Relaxed crystal structures

AgYbO2 (R-3m), relaxed in r2SCAN:
{"group": "R-3m", "cell": {"a": 3.435, "c": 18.54}, "sites": [["Ag", "3a", 0, 0, 0], ["Yb", "3b", 0, 0, 0.5], ["O", "6c", 0, 0, 0.1111]]}

CuOsO2 (R-3m), no spin, relaxed in r2SCAN:
{"group": "R-3m", "cell": {"a": 3.316, "c": 15.522}, "sites": [["Cu", "3a", 0, 0, 0], ["Os", "3b", 0, 0, 0.5], ["O", "6c", 0, 0, 0.1168]]}

MnFeO2 (R-3m), relaxed in r2SCAN:
{"group": "R-3m", "cell": {"a": 3.099, "c": 14.902}, "sites": [["Mn", "3a", 0, 0, 0], ["Fe", "3b", 0, 0, 0.5], ["O", "6c", 0, 0, 0.248]]}

FeO (Fm-3m), relaxed in r2SCAN:
{"group": "Fm-3m", "cell": {"a": 4.264}, "sites": [["Fe", "4a", 0, 0, 0], ["O", "4b", 0.5, 0.5, 0.5]]}

MgZnO2 (P3m1), relaxed in r2SCAN:
{"group": "P3m1", "cell": {"a": 3.091, "c": 5.162}, "sites": [["Mg", "1a", 0, 0, 0], ["Zn", "1c", "2/3", "1/3", 0.4734], ["O", "1b", "1/3", "2/3", 0.2821], ["O", "1c", "2/3", "1/3", 0.8338]]}

AgIrO2 (R-3m), relaxed in HSE06:
{"group": "R-3m", "cell": {"a": 3.168, "c": 18.256}, "sites": [["Ag", "3a", 0, 0, 0], ["Ir", "3b", 0, 0, 0.5], ["O", "6c", 0, 0, 0.1152]]}

ZnMnO2 (R-3m), relaxed in r2SCAN:
{"group": "R-3m", "cell": {"a": 3.068, "c": 15.104}, "sites": [["Zn", "3a", 0, 0, 0], ["Mn", "3b", 0, 0, 0.5], ["O", "6c", 0, 0, 0.2527]]}
